Relaxed surfaces of Nb4O5 (P42/nmc)

Miller indices refer to the conventional cell with roughly a = 6.7 Å, c = 4.8 Å. A slab's termination, or an adsorbate's site, needn't be the most stable one. Unless it was free, the lattice is the bulk crystal's, which may come from another functional.

A (111) slab (64 Nb and 80 O atoms), relaxed in r2SCAN:
144
Lattice="9.4181 0 0 0 13.4696 0 0 0 28.8619" pbc="T T F"
O 0.216 7.803 7.39
O 2.451 11.076 7.612
O 9.149 11.094 7.564
O 2.115 4.296 7.666
Nb 0.977 12.498 7.827
O 0.014 0.762 7.903
Nb 1.49 2.376 7.887
Nb 1.435 6.376 7.939
Nb 1.327 9.425 8.125
O 9.337 2.98 9.069
Nb 8.089 7.732 9.078
O 4.646 9.592 9.109
Nb 3.376 1.084 9.275
O 0.095 5.968 9.256
O 6.888 6.016 9.303
O 7.425 12.89 9.306
Nb 3.313 4.05 9.381
O 2.874 6.117 9.357
O 1.98 12.855 9.44
O 4.545 12.895 9.375
Nb 3.268 8.211 9.476
Nb 8.049 10.97 9.474
Nb 3.327 11.114 9.541
Nb 8.202 1.299 9.554
O 4.704 2.48 9.552
O 9.341 9.229 9.655
Nb 8.016 4.425 9.821
Nb 6.102 9.561 10.705
Nb 1.431 2.854 10.76
O 4.723 4.674 10.803
O 0.02 11.411 10.876
Nb 6.076 12.584 10.947
O 6.71 1.107 10.996
O 9.367 1.114 11.011
Nb 6.123 3.099 11.034
O 7.4 7.872 11.007
O 2.64 1.103 11.112
Nb 1.456 5.838 11.129
O 2.023 7.802 11.12
O 4.736 7.807 11.063
Nb 1.393 9.79 11.058
O 4.704 10.981 11.223
O 0.041 4.234 11.33
Nb 6.11 6.154 11.299
Nb 1.43 12.829 11.455
Nb 7.998 11.23 12.425
Nb 3.331 4.516 12.471
O 0.013 6.426 12.504
O 4.72 13.173 12.466
O 4.718 2.807 12.728
O 7.394 2.811 12.743
Nb 8.026 4.816 12.747
O -0.001 9.538 12.746
O 2.708 9.556 12.739
O 6.689 9.56 12.712
Nb 3.332 11.542 12.719
Nb 7.996 0.824 12.796
O 2.038 2.824 12.76
Nb 3.335 7.566 12.782
O 4.725 5.951 12.983
Nb 8.018 7.883 13.029
O 0 12.671 13.014
Nb 3.331 1.145 13.086
Nb 1.391 6.231 14.145
Nb 6.103 12.963 14.107
O 0.008 1.413 14.186
O 4.708 8.15 14.202
Nb 6.109 2.566 14.416
O 0.007 4.542 14.426
O 6.733 4.556 14.419
Nb 6.109 6.534 14.421
Nb 1.4 9.295 14.441
O 2.024 11.273 14.443
O 4.716 11.287 14.436
O 7.395 11.275 14.412
Nb 1.4 13.263 14.446
O 2.686 4.555 14.451
O 4.717 0.947 14.676
O -0.001 7.68 14.66
Nb 6.101 9.598 14.717
Nb 1.394 2.866 14.755
Nb 8.04 1.214 15.776
O 4.709 3.158 15.849
Nb 3.309 7.946 15.834
O 0.016 9.878 15.879
Nb 3.287 1.536 16.066
Nb 8.041 4.287 16.143
O 4.709 6.291 16.116
O 7.417 6.273 16.124
Nb 8.044 8.263 16.08
Nb 3.316 11.013 16.115
O 0.009 13.022 16.135
O 2.685 13.018 16.119
O 6.747 13.006 16.102
O 1.98 6.269 16.15
O 0.011 2.656 16.397
Nb 3.289 4.599 16.437
O 4.722 9.403 16.359
Nb 8.04 11.313 16.392
Nb 6.139 3 17.407
O 4.75 11.595 17.532
O 9.413 4.848 17.639
Nb 1.4 9.676 17.563
O 6.732 8.027 17.743
Nb 6.166 9.991 17.733
O 7.35 1.256 17.751
Nb 6.102 6.039 17.804
O 0.027 8.023 17.799
Nb 1.414 12.731 17.829
O 4.658 1.245 17.851
O 2.001 1.252 17.866
Nb 1.367 3.245 17.915
O 2.691 7.957 17.856
O 4.729 4.418 17.987
O 0.014 11.155 18.059
Nb 6.14 12.975 18.102
Nb 1.393 6.268 18.157
Nb 3.307 11.404 19.042
O 4.632 6.6 19.208
Nb 3.493 1.06 19.308
Nb 8.036 4.715 19.321
O 9.413 13.349 19.311
O 6.689 2.974 19.422
Nb 3.34 4.859 19.388
Nb 7.977 7.618 19.386
O 9.254 2.934 19.487
O 7.584 9.712 19.506
Nb 8.021 11.779 19.481
Nb 8.085 1.276 19.587
O 2.716 2.939 19.556
O 2.179 9.813 19.559
O 4.805 9.86 19.605
O 9.355 6.237 19.753
Nb 3.379 8.096 19.785
O 4.628 12.849 19.793
Nb 6.036 6.404 20.737
Nb 6.144 9.453 20.923
O 4.723 1.598 20.96
Nb 5.687 3.331 21.036
Nb 6.199 13.453 20.975
O 6.823 11.533 21.196
O 4.441 4.735 21.298
O 7.16 4.753 21.25
O 4.925 8.026 21.472
